Relaxed structures: Cmcm ZrSi2(010) on R-3c LaAlO3(01-12)

2 cells of ZrSi2(010) on 1 of LaAlO3(01-12), with [10-1] along [01-1-1]; the film is strained by +3.2% and +2.6% in the plane and −1.8% along its normal. The learned potential PET-MAD placed the film on the substrate, for up to three pairs of terminations. DFT then relaxed up to 6 Å on each side of the interface, with the rest of the substrate held and the rest of the film rigid, and the same atoms of each slab alone.

The interface (10 Al, 10 La, 30 O, 16 Si and 8 Zr atoms), relaxed in r2SCAN+rVV10:
74
Lattice="5.3394 0 0 0 5.3496 0 0 0 48" pbc="T T F"
O 5.307 0.325 7.258
La 5.307 2.429 7.53
O 3.967 3.921 9.041
Al 5.299 5.266 9.05
O 1.272 3.896 9.05
O 1.316 1.389 9.291
O 3.975 1.41 9.294
Al 2.634 2.71 9.375
La 2.624 0.03 10.99
O 5.309 5.194 11.021
La 5.296 2.684 11.115
O 2.642 2.849 11.143
O 3.899 1.262 12.863
O 1.229 1.413 12.863
Al 5.309 0 12.969
Al 2.639 2.675 12.969
O 4.049 3.937 13.075
O 1.38 4.087 13.075
La 2.644 0 14.859
O 5.314 0.15 14.859
O 2.644 2.524 14.859
La 5.314 2.675 14.859
O 1.239 3.937 16.642
O 3.909 4.087 16.642
Al 5.319 0 16.748
Al 2.649 2.675 16.748
O 1.39 1.262 16.855
O 4.06 1.413 16.855
La 2.654 0 18.638
La 5.324 2.675 18.638
O 2.654 2.825 18.638
O 5.324 5.199 18.638
O 3.919 1.262 20.421
O 1.249 1.413 20.421
Al 2.66 2.681 20.503
Al 5.328 5.345 20.532
O 4.068 3.942 20.618
O 1.399 4.093 20.633
O 2.662 2.555 22.362
La 0 2.669 22.364
O 5.324 0.111 22.455
La 2.669 5.34 22.512
Al 2.665 2.659 24.147
O 1.314 3.955 24.245
O 4 3.967 24.254
Al 5.334 0.017 24.392
O 1.328 1.395 24.368
O 4.015 1.409 24.365
La 5.335 2.693 25.926
O 5.334 5.291 26.319
Zr 5.333 5.337 28.311
Zr 2.662 2.655 28.675
Si 5.332 2.659 29.045
Si 2.663 5.333 29.078
Si 4.001 1.335 30.685
Si 1.325 3.99 30.682
Zr 1.31 1.315 31.478
Zr 4.018 4.013 31.478
Si 2.663 2.667 33.581
Si 5.333 2.662 33.587
Si 2.663 5.337 33.587
Si 5.333 5.342 33.581
Zr 3.995 1.328 35.693
Zr 1.325 4.003 35.693
Si 1.327 1.328 36.458
Si 3.996 4.002 36.458
Si 2.659 2.661 37.999
Si 5.328 5.336 37.999
Zr 5.327 2.659 38.702
Zr 2.658 5.334 38.702
Si 1.323 1.327 40.84
Si 4.001 1.318 40.835
Si 1.331 3.993 40.835
Si 3.993 4.002 40.84

The strained slab of Cmcm ZrSi2(010) alone (16 Si and 8 Zr atoms), relaxed in r2SCAN+rVV10:
24
Lattice="5.3394 0 0 0 5.3496 0 0 0 25.6" pbc="T T F"
Si 5.335 2.683 6.155
Zr 5.333 0.008 6.632
Zr 2.666 2.682 6.634
Si 2.664 0.008 7.272
Si 4.083 1.428 8.628
Si 1.244 3.934 8.626
Zr 1.376 1.297 9.542
Zr 3.951 4.066 9.541
Si 2.663 0.004 11.646
Si 5.333 0.009 11.641
Si 2.663 2.684 11.641
Si 5.333 2.679 11.646
Zr 3.995 1.345 13.752
Zr 1.325 4.02 13.752
Si 1.327 1.345 14.517
Si 3.996 4.019 14.517
Si 5.328 0.003 16.058
Si 2.659 2.678 16.058
Zr 2.658 0.001 16.762
Zr 5.327 2.676 16.762
Si 1.323 1.344 18.899
Si 4.001 1.335 18.894
Si 1.331 4.01 18.894
Si 3.993 4.019 18.899

The interface (10 Al, 10 La, 30 O, 16 Si and 8 Zr atoms), relaxed in r2SCAN+rVV10:
74
Lattice="5.3394 0 0 0 5.3496 0 0 0 48" pbc="T T F"
O 5.307 0.325 7.369
La 5.307 2.429 7.641
O 1.272 3.896 9.162
O 3.967 3.921 9.152
Al 5.299 5.266 9.162
O 1.316 1.389 9.403
O 3.975 1.41 9.405
Al 2.634 2.71 9.486
La 2.624 0.03 11.101
O 5.309 5.194 11.133
La 5.296 2.684 11.226
O 2.642 2.849 11.254
O 3.899 1.262 12.974
O 1.229 1.413 12.974
Al 5.309 0 13.081
Al 2.639 2.675 13.081
O 4.049 3.937 13.187
O 1.38 4.087 13.187
La 2.644 0 14.97
O 5.314 0.15 14.97
O 2.644 2.524 14.97
La 5.314 2.675 14.97
O 1.239 3.937 16.754
O 3.909 4.087 16.754
Al 5.319 0 16.86
Al 2.649 2.675 16.86
O 1.39 1.262 16.966
O 4.06 1.413 16.966
La 2.654 0 18.749
La 5.324 2.675 18.749
O 2.654 2.825 18.749
O 5.324 5.199 18.749
O 3.919 1.262 20.533
O 1.249 1.413 20.533
Al 2.661 2.678 20.618
Al 5.33 5.345 20.644
O 4.07 3.94 20.736
O 1.403 4.094 20.747
O 2.658 2.543 22.48
La 0.003 2.664 22.482
O 5.332 0.112 22.565
La 2.669 5.333 22.627
Al 2.678 2.651 24.268
O 4.01 3.96 24.348
O 1.325 3.954 24.365
Al 5.326 0.007 24.488
O 1.337 1.38 24.496
O 4.033 1.41 24.488
La 0.039 2.683 26.058
O 5.278 5.221 26.423
Si 4.843 0.07 28.028
Si 2.452 2.543 28.366
Si 2.494 0.073 28.598
Si 4.788 2.341 28.871
Zr 0.794 4.136 30.448
Zr 3.277 1.489 30.872
Si 0.64 1.489 31.327
Si 3.385 4.159 31.325
Si 4.698 0.13 32.923
Si 2.029 2.805 32.923
Zr 2.029 0.132 33.694
Zr 4.698 2.807 33.694
Si 0.694 1.466 35.804
Si 3.364 1.471 35.798
Si 0.694 4.146 35.798
Si 3.364 4.141 35.804
Zr 4.696 0.131 37.887
Zr 2.026 2.805 37.887
Si 2.026 0.133 38.748
Si 4.696 2.807 38.748
Si 3.362 1.471 40.43
Si 0.693 4.146 40.43
Zr 0.691 1.47 40.732
Zr 3.36 4.145 40.732

The strained slab of Cmcm ZrSi2(010) alone (16 Si and 8 Zr atoms), relaxed in r2SCAN+rVV10:
24
Lattice="5.3394 0 0 0 5.3496 0 0 0 25.6" pbc="T T F"
Si 2.252 0.128 6.703
Si 4.627 0.135 6.683
Si 2.257 2.502 6.684
Si 4.633 2.509 6.703
Zr 0.773 3.993 8.64
Zr 3.442 1.319 8.993
Si 0.773 1.319 9.476
Si 3.442 3.994 9.477
Si 2.108 2.656 11.084
Si 4.777 5.331 11.084
Zr 4.777 2.657 11.854
Zr 2.108 5.332 11.854
Si 0.773 1.317 13.964
Si 3.443 1.321 13.959
Si 0.773 3.996 13.959
Si 3.443 3.991 13.964
Zr 2.105 2.656 16.047
Zr 4.775 5.331 16.047
Si 4.775 2.658 16.908
Si 2.106 5.333 16.908
Si 3.442 1.321 18.59
Si 0.772 3.996 18.59
Zr 0.77 1.321 18.892
Zr 3.439 3.996 18.892

The interface (10 Al, 10 La, 30 O, 16 Si and 8 Zr atoms), relaxed in r2SCAN+rVV10:
74
Lattice="5.3394 0 0 0 5.3496 0 0 0 48" pbc="T T F"
O 5.307 0.325 7.107
La 5.307 2.429 7.379
O 1.272 3.896 8.9
O 3.967 3.921 8.89
Al 5.299 5.266 8.899
O 1.316 1.389 9.14
O 3.975 1.41 9.143
Al 2.634 2.71 9.224
La 2.624 0.03 10.839
O 5.309 5.194 10.871
La 5.296 2.684 10.964
O 2.642 2.849 10.992
O 3.899 1.262 12.712
O 1.229 1.413 12.712
Al 5.309 0 12.819
Al 2.639 2.675 12.819
O 4.049 3.937 12.925
O 1.38 4.087 12.925
La 2.644 0 14.708
O 5.314 0.15 14.708
O 2.644 2.524 14.708
La 5.314 2.675 14.708
O 1.239 3.937 16.491
O 3.909 4.087 16.491
Al 5.319 0 16.598
Al 2.649 2.675 16.598
O 1.39 1.262 16.704
O 4.06 1.413 16.704
La 2.654 0 18.487
La 5.324 2.675 18.487
O 2.654 2.825 18.487
O 5.324 5.199 18.487
O 3.919 1.262 20.271
O 1.249 1.413 20.271
Al 2.659 2.68 20.354
Al 5.328 5.345 20.38
O 4.065 3.944 20.469
O 1.398 4.093 20.483
O 2.661 2.552 22.211
La 0 2.671 22.221
O 5.325 0.11 22.3
La 2.669 5.338 22.355
Al 2.666 2.658 24.001
O 1.31 3.951 24.098
O 4.001 3.966 24.103
Al 5.333 0.017 24.228
O 1.327 1.396 24.227
O 4.021 1.413 24.226
La 5.337 2.695 25.794
O 5.332 5.263 26.12
Si 5.323 5.297 27.816
Si 2.653 2.611 28.113
Zr 2.652 5.28 28.893
Zr 5.32 2.603 28.995
Si 1.33 1.249 31.016
Si 3.972 1.25 31.02
Si 1.334 3.959 31.019
Si 3.97 3.96 31.016
Zr 2.651 2.604 33.164
Zr 5.32 5.279 33.164
Si 5.322 2.604 33.929
Si 2.652 5.278 33.929
Si 3.989 1.265 35.449
Si 1.319 3.94 35.449
Zr 1.319 1.266 36.219
Zr 3.989 3.941 36.219
Si 2.655 2.606 38.357
Si 5.325 2.603 38.363
Si 2.655 5.277 38.363
Si 5.325 5.281 38.357
Zr 3.984 1.26 40.457
Zr 1.314 3.935 40.457
Si 1.313 1.259 40.909
Si 3.982 3.933 40.909

The strained slab of Cmcm ZrSi2(010) alone (16 Si and 8 Zr atoms), relaxed in r2SCAN+rVV10:
24
Lattice="5.3394 0 0 0 5.3496 0 0 0 25.6" pbc="T T F"
Si 2.644 2.588 6.583
Si 5.314 5.263 6.583
Zr 5.315 2.59 7.034
Zr 2.645 5.264 7.034
Si 1.316 1.26 9.133
Si 3.985 1.256 9.127
Si 1.315 3.93 9.127
Si 3.986 3.935 9.133
Zr 2.649 2.594 11.273
Zr 5.318 5.269 11.273
Si 5.32 2.594 12.038
Si 2.65 5.269 12.038
Si 3.987 1.255 13.557
Si 1.317 3.93 13.557
Zr 1.317 1.256 14.327
Zr 3.987 3.931 14.327
Si 2.653 2.596 16.465
Si 5.323 2.593 16.472
Si 2.653 5.268 16.472
Si 5.323 5.271 16.465
Zr 3.982 1.25 18.565
Zr 1.312 3.925 18.565
Si 1.31 1.249 19.017
Si 3.98 3.924 19.017
